Relaxed crystal structures

SrTi(AsO4)2 (C2/m), relaxed in r2SCAN:
{"group": "C2/m", "cell": {"a": 8.223, "b": 5.46, "c": 7.42, "beta": 93.28}, "sites": [["Sr", "2a", 0, 0, 0], ["Ti", "2c", 0, 0, 0.5], ["As", "4i", 0.3685, 0, 0.7166], ["O", "4i", 0.2293, 0, 0.5412], ["O", "4i", 0.3012, 0, 0.9222], ["O", "8j", 0.0136, 0.2463, 0.3058]]}

HgTi(AsO4)2 (C2/m), relaxed in r2SCAN:
{"group": "C2/m", "cell": {"a": 8.522, "b": 5.489, "c": 7.468, "beta": 97.95}, "sites": [["Hg", "2a", 0, 0, 0], ["Ti", "2c", 0, 0, 0.5], ["As", "4i", 0.3324, 0, 0.2895], ["O", "4i", 0.2129, 0, 0.4498], ["O", "4i", 0.2388, 0, 0.0755], ["O", "8j", 0.0497, 0.2511, 0.6883]]}
